Relaxed crystal structures

Sc2Zr6N7 (Fm-3m), relaxed in r2SCAN:
{"group": "Fm-3m", "cell": {"a": 9.134}, "sites": [["Zr", "24e", 0.2553, 0, 0], ["Sc", "8c", 0.25, 0.25, 0.25], ["N", "24d", 0, 0.25, 0.25], ["N", "4b", 0.5, 0.5, 0.5]]}

YZr11N16 (Pm), relaxed in r2SCAN:
{"group": "Pm", "cell": {"a": 9.854, "b": 3.294, "c": 10.911, "beta": 89.87}, "sites": [["Y", "1a", 0.1123, 0, 0.5927], ["Zr", "1a", 0.0689, 0, 0.1254], ["Zr", "1a", 0.5703, 0, 0.3752], ["Zr", "1a", 0.6069, 0, 0.9058], ["Zr", "1a", 0.2287, 0, 0.8553], ["Zr", "1a", 0.731, 0, 0.6464], ["Zr", "1b", 0.433, 0.5, 0.6263], ["Zr", "1b", 0.9286, 0.5, 0.8791], ["Zr", "1b", 0.3935, 0.5, 0.0933], ["Zr", "1b", 0.8948, 0.5, 0.4047], ["Zr", "1b", 0.2719, 0.5, 0.3536], ["Zr", "1b", 0.7658, 0.5, 0.1484], ["N", "1a", 0.0077, 0, 0.7871], ["N", "1a", 0.5104, 0, 0.7248], ["N", "1a", 0.263, 0, 0.2143], ["N", "1a", 0.7618, 0, 0.2849], ["N", "1a", 0.3621, 0, 0.4806], ["N", "1a", 0.852, 0, 0.0209], ["N", "1a", 0.397, 0, 0.9732], ["N", "1a", 0.8904, 0, 0.5243], ["N", "1b", 0.5006, 0.5, 0.271], ["N", "1b", 0.9866, 0.5, 0.2187], ["N", "1b", 0.2469, 0.5, 0.723], ["N", "1b", 0.7392, 0.5, 0.7842], ["N", "1b", 0.1431, 0.5, 0.9854], ["N", "1b", 0.6408, 0.5, 0.519], ["N", "1b", 0.1025, 0.5, 0.4558], ["N", "1b", 0.6024, 0.5, 0.0249]]}

Li7Zr16N24 (Pmmm), relaxed in r2SCAN:
{"group": "Pmmm", "cell": {"a": 6.506, "b": 9.971, "c": 8.678}, "sites": [["Li", "1b", 0.5, 0, 0], ["Li", "1c", 0, 0, 0.5], ["Li", "1d", 0.5, 0, 0.5], ["Li", "4x", 0.2516, 0.5, 0.2505], ["Zr", "2m", 0, 0.3397, 0], ["Zr", "2n", 0, 0.339, 0.5], ["Zr", "2o", 0.5, 0.3405, 0], ["Zr", "2p", 0.5, 0.3381, 0.5], ["Zr", "8A", 0.248, 0.1593, 0.2475], ["N", "2q", 0, 0, 0.2606], ["N", "2s", 0.5, 0, 0.2474], ["N", "2k", 0.2483, 0.5, 0], ["N", "2l", 0.249, 0.5, 0.5], ["N", "4u", 0, 0.3078, 0.2497], ["N", "4v", 0.5, 0.3087, 0.2504], ["N", "4y", 0.2535, 0.1963, 0], ["N", "4z", 0.2505, 0.1919, 0.5]]}

Na8Zr18N27 (P-3m1), relaxed in r2SCAN:
{"group": "P-3m1", "cell": {"a": 9.841, "c": 8.361}, "sites": [["Na", "6g", 0.3244, 0, 0], ["Na", "2d", "1/3", "2/3", 0.002], ["Zr", "6i", 0.2223, 0.7777, 0.3312], ["Zr", "6i", 0.5552, 0.4448, 0.3267], ["Zr", "6i", 0.8897, 0.1103, 0.3266], ["N", "6i", 0.1129, 0.8871, 0.2177], ["N", "6i", 0.4442, 0.5558, 0.2124], ["N", "6i", 0.7782, 0.2218, 0.2107], ["N", "1b", 0, 0, 0.5], ["N", "6h", 0.3347, 0, 0.5], ["N", "2d", "1/3", "2/3", 0.5032]]}

K8Zr18N27 (P-3m1), relaxed in r2SCAN:
{"group": "P-3m1", "cell": {"a": 9.886, "c": 9.112}, "sites": [["K", "6g", 0.3188, 0, 0], ["K", "2d", "1/3", "2/3", 0.0013], ["Zr", "6i", 0.2224, 0.7776, 0.3446], ["Zr", "6i", 0.5552, 0.4448, 0.3413], ["Zr", "6i", 0.8895, 0.1105, 0.3421], ["N", "6i", 0.1123, 0.8877, 0.2416], ["N", "6i", 0.4443, 0.5557, 0.2363], ["N", "6i", 0.7781, 0.2219, 0.2362], ["N", "1b", 0, 0, 0.5], ["N", "6h", 0.3346, 0, 0.5], ["N", "2d", "1/3", "2/3", 0.5017]]}

Na9CaZr24N36 (P2/m), relaxed in r2SCAN:
{"group": "P2/m", "cell": {"a": 11.36, "b": 9.839, "c": 8.365, "beta": 90.1}, "sites": [["Ca", "1b", 0, 0.5, 0], ["Na", "2m", 0.2278, 0, 0.0006], ["Na", "4o", 0.2483, 0.3253, 0.0008], ["Na", "2j", 0.5, 0.1639, 0], ["Na", "1e", 0.5, 0.5, 0], ["Zr", "2m", 0.9175, 0, 0.3242], ["Zr", "4o", 0.917, 0.3309, 0.3282], ["Zr", "2n", 0.1678, 0.5, 0.3344], ["Zr", "4o", 0.1653, 0.1673, 0.3279], ["Zr", "2m", 0.4146, 0, 0.3273], ["Zr", "4o", 0.4168, 0.3338, 0.3287], ["Zr", "2n", 0.6673, 0.5, 0.325], ["Zr", "4o", 0.6658, 0.1656, 0.3297], ["N", "2m", 0.0858, 0, 0.224], ["N", "4o", 0.0831, 0.3391, 0.2124], ["N", "2n", 0.334, 0.5, 0.213], ["N", "4o", 0.3322, 0.1675, 0.212], ["N", "2m", 0.5817, 0, 0.2123], ["N", "4o", 0.5829, 0.3338, 0.2112], ["N", "2n", 0.8363, 0.5, 0.2047], ["N", "4o", 0.8306, 0.1663, 0.2173], ["N", "1f", 0, 0.5, 0.5], ["N", "2k", 0, 0.1699, 0.5], ["N", "2m", 0.2522, 0, 0.4993], ["N", "4o", 0.2505, 0.335, 0.5023], ["N", "2l", 0.5, 0.1673, 0.5], ["N", "1h", 0.5, 0.5, 0.5]]}

Na8Ca2Zr26N39 (P1), relaxed in r2SCAN:
{"group": "P1", "cell": {"a": 11.824, "b": 11.823, "c": 8.368, "alpha": 90.01, "beta": 89.99, "gamma": 120}, "sites": [["Ca", "1a", 0.2247, 0.9387, 0.0018], ["Ca", "1a", 0.3702, 0.5178, 0.0001], ["Na", "1a", 0.1475, 0.6083, -0.0003], ["Na", "1a", 0.4663, 0.8497, 0.0026], ["Na", "1a", 0.5415, 0.1587, -0.0012], ["Na", "1a", 0.6135, 0.4556, -0.0035], ["Na", "1a", 0.703, 0.7782, -0.0006], ["Na", "1a", 0.7949, 0.0845, 0.0005], ["Na", "1a", 0.8524, 0.3809, -0.002], ["Na", "1a", 0.919, 0.6943, -0.0019], ["Zr", "1a", 0.8742, 0.8224, 0.3239], ["Zr", "1a", 0.9495, 0.1283, 0.3282], ["Zr", "1a", 0.0251, 0.4334, 0.324], ["Zr", "1a", 0.1028, 0.7423, 0.3311], ["Zr", "1a", 0.1781, 0.0535, 0.3343], ["Zr", "1a", 0.2538, 0.3566, 0.3331], ["Zr", "1a", 0.3337, 0.6677, 0.3305], ["Zr", "1a", 0.4103, 0.9743, 0.3329], ["Zr", "1a", 0.4846, 0.2821, 0.3205], ["Zr", "1a", 0.5659, 0.5916, 0.3296], ["Zr", "1a", 0.6413, 0.898, 0.3297], ["Zr", "1a", 0.7162, 0.2037, 0.3291], ["Zr", "1a", 0.7949, 0.5123, 0.3258], ["Zr", "1a", 0.1287, 0.1797, 0.6918], ["Zr", "1a", 0.202, 0.4862, 0.6681], ["Zr", "1a", 0.282, 0.7954, 0.6752], ["Zr", "1a", 0.3615, 0.1053, 0.6688], ["Zr", "1a", 0.4362, 0.4078, 0.6672], ["Zr", "1a", 0.512, 0.7172, 0.6725], ["Zr", "1a", 0.5917, 0.026, 0.6755], ["Zr", "1a", 0.6685, 0.3336, 0.6676], ["Zr", "1a", 0.7417, 0.6399, 0.6698], ["Zr", "1a", 0.8212, 0.9483, 0.6706], ["Zr", "1a", 0.8993, 0.2576, 0.6702], ["Zr", "1a", 0.9736, 0.5655, 0.6704], ["Zr", "1a", 0.0487, 0.8721, 0.6686], ["N", "1a", 0.1284, 0.1795, 0.2313], ["N", "1a", 0.2102, 0.491, 0.2129], ["N", "1a", 0.2814, 0.7974, 0.2084], ["N", "1a", 0.3568, 0.0977, 0.2133], ["N", "1a", 0.4359, 0.4146, 0.2117], ["N", "1a", 0.5101, 0.7156, 0.2073], ["N", "1a", 0.5888, 0.0245, 0.2136], ["N", "1a", 0.6647, 0.3326, 0.2094], ["N", "1a", 0.7452, 0.6426, 0.21], ["N", "1a", 0.8175, 0.9475, 0.2181], ["N", "1a", 0.8946, 0.2554, 0.2175], ["N", "1a", 0.9748, 0.5631, 0.2105], ["N", "1a", 0.0558, 0.8715, 0.2132], ["N", "1a", 0.8681, 0.8158, 0.7815], ["N", "1a", 0.9456, 0.1274, 0.7783], ["N", "1a", 0.0243, 0.4394, 0.7814], ["N", "1a", 0.1039, 0.7472, 0.7945], ["N", "1a", 0.1817, 0.047, 0.7837], ["N", "1a", 0.2614, 0.3657, 0.7829], ["N", "1a", 0.3331, 0.6636, 0.795], ["N", "1a", 0.4077, 0.9745, 0.7957], ["N", "1a", 0.4918, 0.2837, 0.7806], ["N", "1a", 0.5603, 0.5872, 0.7931], ["N", "1a", 0.6412, 0.8973, 0.7892], ["N", "1a", 0.7188, 0.2058, 0.7877], ["N", "1a", 0.7947, 0.5132, 0.7864], ["N", "1a", -0.0007, -0.003, 0.502], ["N", "1a", 0.0773, 0.3109, 0.5015], ["N", "1a", 0.1556, 0.6184, 0.5008], ["N", "1a", 0.2322, 0.9206, 0.5029], ["N", "1a", 0.3105, 0.2318, 0.5012], ["N", "1a", 0.3863, 0.5421, 0.5], ["N", "1a", 0.46, 0.845, 0.5045], ["N", "1a", 0.5382, 0.1527, 0.4994], ["N", "1a", 0.6156, 0.4623, 0.4955], ["N", "1a", 0.6895, 0.7669, 0.4995], ["N", "1a", 0.7651, 0.0749, 0.5012], ["N", "1a", 0.8458, 0.3863, 0.497], ["N", "1a", 0.9231, 0.6915, 0.498]]}

Na6Ba3Zr26N39 (P3), relaxed in r2SCAN:
{"group": "P3", "cell": {"a": 11.846, "c": 8.837}, "sites": [["Ba", "3d", 0.0986, 0.7696, 0.0001], ["Na", "3d", 0.0258, 0.4422, -0.0003], ["Na", "3d", 0.4846, 0.2686, -0.0031], ["Zr", "3d", 0.7439, 0.6408, 0.3304], ["Zr", "3d", 0.823, 0.9498, 0.3445], ["Zr", "3d", 0.9739, 0.5625, 0.3398], ["Zr", "3d", 0.2062, 0.4894, 0.3384], ["Zr", "1c", "2/3", "1/3", 0.3311], ["Zr", "1a", 0, 0, 0.6728], ["Zr", "3d", 0.0734, 0.3079, 0.6562], ["Zr", "3d", 0.1547, 0.6165, 0.6665], ["Zr", "3d", 0.3091, 0.2293, 0.6585], ["Zr", "3d", 0.54, 0.1544, 0.6657], ["N", "1a", 0, 0, 0.2442], ["N", "3d", 0.0794, 0.3107, 0.233], ["N", "3d", 0.1514, 0.616, 0.2296], ["N", "3d", 0.3083, 0.2331, 0.2311], ["N", "3d", 0.538, 0.1539, 0.2193], ["N", "3d", 0.7414, 0.6376, 0.771], ["N", "3d", 0.8173, 0.9478, 0.7594], ["N", "3d", 0.9748, 0.5663, 0.7787], ["N", "3d", 0.2022, 0.4831, 0.7712], ["N", "1c", "2/3", "1/3", 0.7801], ["N", "3d", 0.8702, 0.8172, 0.4993], ["N", "3d", 0.1027, 0.741, 0.5008], ["N", "3d", 0.0241, 0.4367, 0.5006], ["N", "3d", 0.4896, 0.2828, 0.4991], ["N", "1b", "1/3", "2/3", 0.5033]]}

Na6Ba3Zr26N39 (P1), relaxed in r2SCAN:
{"group": "P1", "cell": {"a": 11.844, "b": 11.837, "c": 8.853, "alpha": 89.81, "beta": 89.92, "gamma": 119.93}, "sites": [["Ba", "1a", 0.2163, 0.9112, -0.0007], ["Ba", "1a", 0.3973, 0.556, -0.0002], ["Ba", "1a", 0.7748, 0.0611, -0.0006], ["Na", "1a", 0.082, 0.3144, 0.0027], ["Na", "1a", 0.3041, 0.2234, 0.002], ["Na", "1a", 0.4617, 0.8612, -0.0002], ["Na", "1a", 0.6151, 0.4287, -0.0009], ["Na", "1a", 0.8721, 0.4137, 0.0022], ["Na", "1a", 0.88, 0.7132, -0.0008], ["Zr", "1a", 0.8715, 0.821, 0.3332], ["Zr", "1a", 0.9526, 0.1303, 0.3413], ["Zr", "1a", 0.0274, 0.4374, 0.3323], ["Zr", "1a", 0.1004, 0.7405, 0.341], ["Zr", "1a", 0.1789, 0.0529, 0.3403], ["Zr", "1a", 0.2576, 0.3589, 0.3415], ["Zr", "1a", 0.3322, 0.6676, 0.3399], ["Zr", "1a", 0.4117, 0.9766, 0.3376], ["Zr", "1a", 0.4887, 0.2819, 0.3314], ["Zr", "1a", 0.5677, 0.5904, 0.3386], ["Zr", "1a", 0.6404, 0.8967, 0.3424], ["Zr", "1a", 0.7184, 0.2067, 0.334], ["Zr", "1a", 0.796, 0.513, 0.3397], ["Zr", "1a", 0.1278, 0.1785, 0.6716], ["Zr", "1a", 0.2026, 0.4862, 0.6629], ["Zr", "1a", 0.282, 0.7931, 0.6592], ["Zr", "1a", 0.3608, 0.1036, 0.6611], ["Zr", "1a", 0.4358, 0.4082, 0.659], ["Zr", "1a", 0.5147, 0.719, 0.6577], ["Zr", "1a", 0.5889, 0.0264, 0.6606], ["Zr", "1a", 0.6665, 0.3316, 0.6683], ["Zr", "1a", 0.7422, 0.639, 0.6658], ["Zr", "1a", 0.8215, 0.9464, 0.6592], ["Zr", "1a", 0.8973, 0.2575, 0.6567], ["Zr", "1a", 0.9741, 0.5641, 0.6703], ["Zr", "1a", 0.0493, 0.8711, 0.6561], ["N", "1a", 0.1311, 0.1832, 0.2304], ["N", "1a", 0.2087, 0.4873, 0.2293], ["N", "1a", 0.2845, 0.7991, 0.2305], ["N", "1a", 0.3554, 0.1017, 0.228], ["N", "1a", 0.4377, 0.4118, 0.223], ["N", "1a", 0.5107, 0.7176, 0.2331], ["N", "1a", 0.5923, 0.0244, 0.229], ["N", "1a", 0.669, 0.3364, 0.2286], ["N", "1a", 0.745, 0.6414, 0.2301], ["N", "1a", 0.8212, 0.9521, 0.239], ["N", "1a", 0.8994, 0.257, 0.2221], ["N", "1a", 0.9741, 0.564, 0.2315], ["N", "1a", 0.0523, 0.8708, 0.2325], ["N", "1a", 0.8712, 0.8184, 0.7639], ["N", "1a", 0.9464, 0.1276, 0.7683], ["N", "1a", 0.0241, 0.4332, 0.7721], ["N", "1a", 0.1029, 0.7461, 0.7663], ["N", "1a", 0.1823, 0.0503, 0.7704], ["N", "1a", 0.256, 0.3592, 0.7797], ["N", "1a", 0.3363, 0.6665, 0.7675], ["N", "1a", 0.4066, 0.9697, 0.7702], ["N", "1a", 0.4863, 0.2823, 0.7712], ["N", "1a", 0.5606, 0.5866, 0.7676], ["N", "1a", 0.6403, 0.8988, 0.7676], ["N", "1a", 0.7195, 0.2028, 0.7692], ["N", "1a", 0.7932, 0.5109, 0.7804], ["N", "1a", 0.0011, 0.0017, 0.5012], ["N", "1a", 0.0787, 0.3088, 0.5009], ["N", "1a", 0.1538, 0.6141, 0.5004], ["N", "1a", 0.2321, 0.924, 0.4989], ["N", "1a", 0.3082, 0.2314, 0.5009], ["N", "1a", 0.3842, 0.5371, 0.5], ["N", "1a", 0.4613, 0.8462, 0.4996], ["N", "1a", 0.539, 0.1545, 0.4982], ["N", "1a", 0.6147, 0.4609, 0.5001], ["N", "1a", 0.6917, 0.7679, 0.5], ["N", "1a", 0.7693, 0.0785, 0.4987], ["N", "1a", 0.8461, 0.3842, 0.5003], ["N", "1a", 0.9233, 0.6909, 0.5015]]}

Na6Ba3Zr26N39 (R3), relaxed in r2SCAN:
{"group": "R3", "cell": {"a": 11.816, "c": 26.875}, "sites": [["Ba", "9b", 0.0644, 0.4585, 0.0005], ["Na", "9b", 0.4715, 0.2742, 0.0082], ["Na", "9b", 0.8153, 0.9618, -0.0069], ["Zr", "9b", 0.7452, 0.6426, 0.112], ["Zr", "9b", 0.8213, 0.9496, 0.1105], ["Zr", "9b", 0.9734, 0.5638, 0.1144], ["Zr", "9b", 0.2095, 0.4879, 0.1156], ["Zr", "3a", 0, 0, 0.7786], ["Zr", "3a", 0, 0, 0.219], ["Zr", "9b", 0.0759, 0.308, 0.2148], ["Zr", "9b", 0.1542, 0.6151, 0.2235], ["Zr", "9b", 0.3066, 0.2317, 0.221], ["Zr", "9b", 0.5375, 0.1537, 0.2216], ["N", "3a", 0, 0, 0.0744], ["N", "9b", 0.0792, 0.3115, 0.0773], ["N", "9b", 0.1532, 0.6123, 0.0808], ["N", "9b", 0.3096, 0.2322, 0.0765], ["N", "9b", 0.5376, 0.1519, 0.0746], ["N", "9b", 0.7454, 0.6432, 0.2549], ["N", "9b", 0.8203, 0.9462, 0.2524], ["N", "9b", 0.9734, 0.5641, 0.2573], ["N", "9b", 0.2025, 0.4833, 0.2576], ["N", "3a", 0, 0, 0.9252], ["N", "9b", 0.8708, 0.8198, 0.1641], ["N", "9b", 0.1025, 0.7427, 0.1667], ["N", "9b", 0.0243, 0.4346, 0.1676], ["N", "9b", 0.4894, 0.2838, 0.166], ["N", "3a", 0, 0, 0.5027]]}

Na6Ba3Zr26N39 (P1), relaxed in r2SCAN:
{"group": "P1", "cell": {"a": 11.842, "b": 11.843, "c": 10.517, "alpha": 97.48, "beta": 58.67, "gamma": 119.99}, "sites": [["Ba", "1a", 0.2252, 0.9515, -0.0007], ["Ba", "1a", 0.355, 0.5036, -0.002], ["Ba", "1a", 0.8061, 0.0818, -0.0004], ["Na", "1a", 0.1564, 0.6245, 0.0004], ["Na", "1a", 0.5449, 0.1508, 0.0006], ["Na", "1a", 0.6825, 0.7622, 0], ["Na", "1a", 0.6134, 0.4471, -0.0053], ["Na", "1a", 0.8633, 0.3958, -0.0045], ["Na", "1a", 0.914, 0.696, -0.0043], ["Zr", "1a", 0.6944, 0.7688, 0.3311], ["Zr", "1a", 0.7639, 0.0742, 0.3467], ["Zr", "1a", 0.8484, 0.3847, 0.3294], ["Zr", "1a", 0.9194, 0.6906, 0.3391], ["Zr", "1a", 0.9925, 1, 0.3461], ["Zr", "1a", 0.0671, 0.3019, 0.3462], ["Zr", "1a", 0.151, 0.6161, 0.3395], ["Zr", "1a", 0.2321, 0.9213, 0.3351], ["Zr", "1a", 0.3094, 0.2314, 0.3293], ["Zr", "1a", 0.3845, 0.538, 0.3356], ["Zr", "1a", 0.4575, 0.8428, 0.3383], ["Zr", "1a", 0.5364, 0.1537, 0.3362], ["Zr", "1a", 0.6199, 0.4624, 0.326], ["Zr", "1a", 0.3102, 0.2316, 0.6626], ["Zr", "1a", 0.2343, 0.9235, 0.6572], ["Zr", "1a", 0.1528, 0.6152, 0.668], ["Zr", "1a", 0.0844, 0.3118, 0.6572], ["Zr", "1a", 0.0079, -0.0014, 0.6551], ["Zr", "1a", 0.9202, 0.6906, 0.6681], ["Zr", "1a", 0.8471, 0.3846, 0.668], ["Zr", "1a", 0.7659, 0.0745, 0.6715], ["Zr", "1a", 0.6924, 0.7698, 0.6663], ["Zr", "1a", 0.6226, 0.461, 0.6541], ["Zr", "1a", 0.5472, 0.1588, 0.6556], ["Zr", "1a", 0.4625, 0.8456, 0.6662], ["Zr", "1a", 0.3905, 0.5401, 0.6515], ["N", "1a", -0.0039, 0.1409, 0.244], ["N", "1a", 0.0822, 0.4534, 0.2332], ["N", "1a", 0.1562, 0.7594, 0.2288], ["N", "1a", 0.2332, 0.0634, 0.2325], ["N", "1a", 0.3116, 0.3762, 0.2299], ["N", "1a", 0.3885, 0.6788, 0.2287], ["N", "1a", 0.4711, 0.9925, 0.2274], ["N", "1a", 0.5487, 0.2988, 0.2175], ["N", "1a", 0.6273, 0.6086, 0.2173], ["N", "1a", 0.6933, 0.9123, 0.2333], ["N", "1a", 0.7719, 0.2182, 0.2312], ["N", "1a", 0.8584, 0.53, 0.2172], ["N", "1a", 0.9287, 0.8362, 0.2316], ["N", "1a", 0.9937, 0.8529, 0.771], ["N", "1a", 0.9125, 0.5461, 0.7816], ["N", "1a", 0.8389, 0.2379, 0.7798], ["N", "1a", 0.7687, 0.9333, 0.7717], ["N", "1a", 0.6802, 0.6212, 0.778], ["N", "1a", 0.6132, 0.3184, 0.7699], ["N", "1a", 0.5315, 0.0121, 0.7717], ["N", "1a", 0.4545, 0.6967, 0.7692], ["N", "1a", 0.3902, 0.3988, 0.7548], ["N", "1a", 0.3116, 0.0875, 0.7566], ["N", "1a", 0.2229, 0.78, 0.7786], ["N", "1a", 0.1496, 0.4727, 0.77], ["N", "1a", 0.0787, 0.1651, 0.756], ["N", "1a", 0.0388, 0.1541, 0.4987], ["N", "1a", 0.1127, 0.4617, 0.5049], ["N", "1a", 0.1919, 0.7679, 0.5005], ["N", "1a", 0.2714, 0.0753, 0.496], ["N", "1a", 0.3499, 0.3863, 0.493], ["N", "1a", 0.423, 0.692, 0.4993], ["N", "1a", 0.4991, -0.0026, 0.5003], ["N", "1a", 0.5832, 0.3109, 0.4931], ["N", "1a", 0.6575, 0.6158, 0.493], ["N", "1a", 0.7277, 0.9214, 0.5058], ["N", "1a", 0.8077, 0.2308, 0.5026], ["N", "1a", 0.8846, 0.5388, 0.5009], ["N", "1a", 0.9583, 0.8426, 0.5037]]}

Na9CaZr24N36 (P-1), relaxed in r2SCAN:
{"group": "P-1", "cell": {"a": 11.358, "b": 9.838, "c": 8.357, "alpha": 89.89, "beta": 89.94, "gamma": 89.97}, "sites": [["Ca", "1c", 0, 0.5, 0], ["Na", "2i", 0.251, 0.0077, -0.0012], ["Na", "2i", 0.2552, 0.6628, 0.0008], ["Na", "2i", 0.0052, 0.1648, 0.0003], ["Na", "2i", 0.4925, 0.1715, -0.0014], ["Na", "1e", 0.5, 0.5, 0], ["Zr", "2i", 0.9165, 0.0011, 0.3311], ["Zr", "2i", 0.9158, 0.3323, 0.3341], ["Zr", "2i", 0.9153, 0.668, 0.3287], ["Zr", "2i", 0.1682, 0.499, 0.3285], ["Zr", "2i", 0.1678, 0.1685, 0.3237], ["Zr", "2i", 0.1672, 0.8342, 0.3249], ["Zr", "2i", 0.4169, -0.0006, 0.3297], ["Zr", "2i", 0.4161, 0.3343, 0.3256], ["Zr", "2i", 0.4169, 0.6669, 0.3336], ["Zr", "2i", 0.6674, 0.502, 0.3235], ["Zr", "2i", 0.6666, 0.1662, 0.327], ["Zr", "2i", 0.6677, 0.8326, 0.3275], ["N", "2i", 0.084, 0.0014, 0.2106], ["N", "2i", 0.0796, 0.3366, 0.2118], ["N", "2i", 0.0817, 0.6637, 0.205], ["N", "2i", 0.3347, 0.5032, 0.2177], ["N", "2i", 0.3346, 0.1648, 0.2166], ["N", "2i", 0.3331, 0.8335, 0.2117], ["N", "2i", 0.5843, -0.0006, 0.2117], ["N", "2i", 0.5837, 0.3346, 0.2102], ["N", "2i", 0.5817, 0.6674, 0.2179], ["N", "2i", 0.8376, 0.4981, 0.2119], ["N", "2i", 0.8331, 0.1666, 0.2126], ["N", "2i", 0.8349, 0.8367, 0.2181], ["N", "1g", 0, 0.5, 0.5], ["N", "2i", -0.0007, 0.1673, 0.5017], ["N", "2i", 0.2493, -0.0015, 0.4978], ["N", "2i", 0.2487, 0.3339, 0.4995], ["N", "2i", 0.2489, 0.6673, 0.4998], ["N", "2i", 0.5007, 0.166, 0.498], ["N", "1h", 0.5, 0.5, 0.5]]}

Na9CaZr24N36 (Pm), relaxed in r2SCAN:
{"group": "Pm", "cell": {"a": 11.354, "b": 9.841, "c": 8.368, "beta": 89.93}, "sites": [["Ca", "1a", 0.2311, 0, 0.002], ["Na", "1a", 0.7717, 0, -0.002], ["Na", "1b", -0.0007, 0.5, 0.0017], ["Na", "2c", 0.2435, 0.3352, 0.0033], ["Na", "2c", 0.759, 0.3281, -0.0019], ["Na", "2c", 0.5039, 0.1671, 0], ["Na", "1b", 0.5016, 0.5, -0.0009], ["Zr", "1a", 0.9191, 0, 0.321], ["Zr", "2c", 0.918, 0.3323, 0.3259], ["Zr", "1b", 0.1665, 0.5, 0.3359], ["Zr", "2c", 0.1656, 0.1688, 0.3343], ["Zr", "1a", 0.4164, 0, 0.3292], ["Zr", "2c", 0.4169, 0.3337, 0.327], ["Zr", "1b", 0.6673, 0.5, 0.3258], ["Zr", "2c", 0.6668, 0.1657, 0.329], ["Zr", "1a", 0.0799, 0, 0.6721], ["Zr", "2c", 0.0817, 0.332, 0.6782], ["Zr", "1b", 0.8333, 0.5, 0.6664], ["Zr", "2c", 0.8336, 0.167, 0.6691], ["Zr", "1a", 0.5843, 0, 0.6736], ["Zr", "2c", 0.5836, 0.3339, 0.6708], ["Zr", "1b", 0.3333, 0.5, 0.6735], ["Zr", "2c", 0.3342, 0.167, 0.6705], ["N", "1a", 0.0898, 0, 0.2203], ["N", "2c", 0.0857, 0.3362, 0.2198], ["N", "1b", 0.3339, 0.5, 0.2131], ["N", "2c", 0.3311, 0.1644, 0.2073], ["N", "1a", 0.5825, 0, 0.212], ["N", "2c", 0.5825, 0.3332, 0.2109], ["N", "1b", 0.8346, 0.5, 0.2102], ["N", "2c", 0.8321, 0.1661, 0.2164], ["N", "1a", 0.9134, 0, 0.7751], ["N", "2c", 0.9147, 0.3356, 0.7823], ["N", "1b", 0.6658, 0.5, 0.7864], ["N", "2c", 0.6664, 0.1669, 0.7872], ["N", "1a", 0.4148, 0, 0.7942], ["N", "2c", 0.4175, 0.3339, 0.7887], ["N", "1b", 0.166, 0.5, 0.7916], ["N", "2c", 0.1697, 0.1631, 0.7895], ["N", "1b", 0.0008, 0.5, 0.5025], ["N", "2c", 0.0012, 0.1675, 0.5007], ["N", "1a", 0.2529, 0, 0.5019], ["N", "1a", 0.7469, 0, 0.4989], ["N", "2c", 0.2518, 0.3328, 0.5037], ["N", "2c", 0.7484, 0.334, 0.4971], ["N", "2c", 0.4988, 0.1662, 0.4997], ["N", "1b", 0.4993, 0.5, 0.4981]]}

Na9CaZr24N36 (P2), relaxed in r2SCAN:
{"group": "P2", "cell": {"a": 11.357, "b": 9.839, "c": 8.359, "beta": 89.9}, "sites": [["Ca", "1a", 0, 0.4914, 0], ["Na", "1a", 0, 0.1654, 0], ["Na", "1a", 0, 0.8372, 0], ["Na", "2e", 0.2511, 0.0106, -0.0013], ["Na", "2e", 0.2548, 0.661, 0.0005], ["Na", "1c", 0.5, 0.1752, 0], ["Na", "1c", 0.5, 0.4908, 0], ["Na", "1c", 0.5, 0.8341, 0], ["Zr", "2e", 0.9166, -0.0004, 0.3313], ["Zr", "2e", 0.9144, 0.3314, 0.3313], ["Zr", "2e", 0.9167, 0.6672, 0.3316], ["Zr", "2e", 0.1682, 0.4991, 0.3285], ["Zr", "2e", 0.1669, 0.1676, 0.3233], ["Zr", "2e", 0.1682, 0.8332, 0.3252], ["Zr", "2e", 0.4169, -0.0001, 0.3299], ["Zr", "2e", 0.4152, 0.3334, 0.3287], ["Zr", "2e", 0.4179, 0.666, 0.3304], ["Zr", "2e", 0.6674, 0.4985, 0.3238], ["Zr", "2e", 0.6664, 0.1672, 0.3265], ["Zr", "2e", 0.6679, 0.8334, 0.328], ["N", "2e", 0.084, -0.0001, 0.2106], ["N", "2e", 0.0788, 0.3359, 0.2116], ["N", "2e", 0.0828, 0.6631, 0.2055], ["N", "2e", 0.3347, 0.5027, 0.2178], ["N", "2e", 0.3343, 0.164, 0.217], ["N", "2e", 0.3336, 0.8327, 0.2113], ["N", "2e", 0.5843, -0.0001, 0.2117], ["N", "2e", 0.5809, 0.3333, 0.2171], ["N", "2e", 0.5847, 0.666, 0.2113], ["N", "2e", 0.8377, 0.5022, 0.212], ["N", "2e", 0.8345, 0.1633, 0.2184], ["N", "2e", 0.8338, 0.8334, 0.2125], ["N", "1b", 0, 0.5016, 0.5], ["N", "1b", 0, 0.1663, 0.5], ["N", "1b", 0, 0.8318, 0.5], ["N", "2e", 0.2493, -0.0024, 0.4978], ["N", "2e", 0.249, 0.3339, 0.4995], ["N", "2e", 0.2486, 0.6672, 0.4997], ["N", "1d", 0.5, 0.1648, 0.5], ["N", "1d", 0.5, 0.5015, 0.5], ["N", "1d", 0.5, 0.8328, 0.5]]}
